Relaxed structures from a DFT study of F on O's site in amorphous In-Ga-Zn oxide (In:Ga:Zn = 3:1:1)

They can include metastable forms and reference structures, such as a clean host or a free molecule. Learned potentials proposed many of the starting structures, and made any amorphous part.

A periodic cell (FGa14In42O97Zn14, charge -1), relaxed in HSE06:
168
Lattice="12.9744 0 0 0 12.9744 0 0 0 12.9744" pbc="T T T"
Ga 10.6 8.025 0.03
O 11.472 2.311 0.168
O 2.962 7.834 0.233
O 1.432 0.838 0.501
O 4.364 0.375 0.607
In 3.174 2.092 0.647
O 9.919 4.279 0.583
O 5.192 3.188 0.745
O 2.129 3.992 0.651
O 8.016 1.718 0.773
In 10.444 11.705 0.842
In 1.636 6.14 0.892
O 12.697 5.273 1.047
O 6.008 7.571 1.092
O 12.382 10.706 1.143
Zn 5.079 5.156 1.197
In 1.004 12.048 1.329
In 6.356 9.76 1.433
In 9.934 2.239 1.515
Zn 8.968 5.618 1.522
O 2.446 10.661 1.556
O 6.976 5.096 1.831
O 11.097 7.931 1.773
Zn 4.104 7.668 1.856
In 6.971 3.004 2.002
O 3.51 5.867 2.075
O 9.338 10.497 2.127
O 10.259 0.23 2.327
O 6.679 11.697 2.272
In 5.185 0.085 2.401
Zn 11.89 6.264 2.437
O 0.781 7.283 2.561
In 12.688 9.092 2.573
O 3.138 2.124 2.708
O 4.497 9.346 2.678
F 11.882 2.463 2.825
Zn 6.937 6.879 2.903
O 8.874 3.09 3.111
In 2.513 4.104 3.112
O 8.951 6.69 3.093
O 7.167 8.935 3.215
O 0.5 12.712 3.239
O 5.958 1.728 3.338
Ga 3.122 10.446 3.336
In 8.53 12.052 3.266
In 9.288 8.901 3.562
O 3.65 12.271 3.615
Zn 11.652 0.485 3.726
O 1.282 9.971 3.874
In 2.111 0.843 3.978
O 11.434 5.235 4.004
Zn 1.395 6.306 4.201
O 11.349 8.948 4.176
O 4.362 4.131 4.302
Zn 5.435 8.85 4.396
O 1.311 2.643 4.635
In 12.469 3.582 4.576
O 5.954 6.912 4.636
O 8.426 0.506 4.741
Ga 5.011 2.493 4.716
In 9.707 5.911 4.897
O 3.053 7.131 4.896
O 8.969 10.67 4.87
Ga 0.364 11.264 4.92
In 9.226 2.419 5.031
O 11.642 11.915 4.955
O 3.755 9.982 5.155
O 11.315 1.909 5.277
O 3.648 1.51 5.507
O 9.01 7.79 5.529
Zn 4.221 12.566 5.538
In 4.399 5.748 5.551
O 1.601 12.419 5.649
O 8.62 4.396 5.794
In 2.093 8.718 5.807
O 0.521 7.145 5.883
O 6.362 2.535 5.993
In 11.671 8.274 6.045
Zn 7.424 10.611 5.954
O 5.977 11.976 5.997
O 6.245 9.136 6.344
In 7.2 7.289 6.371
O 0.389 9.913 6.359
In 10.278 11.464 6.417
In 7.327 0.592 6.542
In 2.127 2.912 6.54
O 12.963 3.695 6.729
O 10.99 6.348 6.667
Ga 7.108 4.021 6.769
O 3.13 4.632 7.01
O 6.002 5.535 6.968
Zn 12.89 5.644 7.026
O 9.026 1.838 7.067
In 12.118 1.58 7.216
In 4.694 10.267 7.156
O 8.407 11.742 7.317
O 10.869 9.643 7.45
Ga 1.891 12.62 7.436
O 3.682 12.153 7.458
O 1.274 1.37 7.64
O 3.123 8.998 7.63
O 11.598 12.554 7.785
O 7.958 6.817 8.277
In 12.801 10.205 8.35
O 6.571 0.792 8.52
In 9.955 6.278 8.452
O 7.25 3.614 8.57
O 4.117 1.805 8.84
Ga 3.236 4.9 8.833
O 1.352 11.534 8.825
O 12.748 5.682 8.94
In 9.169 2.445 9.028
O 5.71 10.754 9.01
In 4.806 12.81 9.133
O 11.48 1.999 9.181
Ga 5.766 2.614 9.221
O 10.048 4.398 9.228
Ga 2.511 8.377 9.202
O 3.215 6.662 9.347
Zn 10.066 9.385 9.316
In 7.683 11.948 9.255
In 6.516 5.765 9.369
O 0.704 8.556 9.393
O 4.908 4.421 9.541
O 1.932 3.908 9.645
O 9.14 0.351 9.85
In 12.163 3.915 9.762
O 10.681 7.65 9.762
Zn 2.494 2.037 9.857
O 11.555 10.685 9.947
In 11.121 12.806 9.87
O 8.51 10.215 10.05
O 1.137 0.793 10.5
In 12.602 6.995 10.515
Ga 1.845 12.097 10.536
O 5.802 7.559 10.657
O 3.437 9.02 10.702
O 3.642 12.204 10.703
In 5.606 9.644 10.793
O 6.176 2.393 11.015
O 6.539 12.497 11.017
O 9.043 2.655 11.085
O 7.564 5.517 11.132
O 11.4 5.202 11.412
In 3.731 6.894 11.407
In 9.352 4.649 11.486
O 3.333 2.825 11.603
O 0.21 3.341 11.564
Ga 1.904 4.125 11.671
O 1.691 5.991 11.687
In 7.896 1.041 11.777
Ga 5.075 3.572 11.858
In 12.299 10.271 11.863
Ga 8.625 10.484 11.866
O 1.315 10.947 11.883
O 11.755 12.509 11.943
In 12.932 1.309 12.152
O 4.871 5.384 12.207
O 12.317 8.173 12.185
Zn 4.995 12.341 12.165
In 7.113 7.161 12.336
O 7.27 9.379 12.408
O 10.251 9.798 12.464
O 8.858 12.16 12.537
In 2.921 9.832 12.681
O 4.922 10.395 12.683
Ga 11.842 4.138 12.936
O 9.152 6.914 12.874
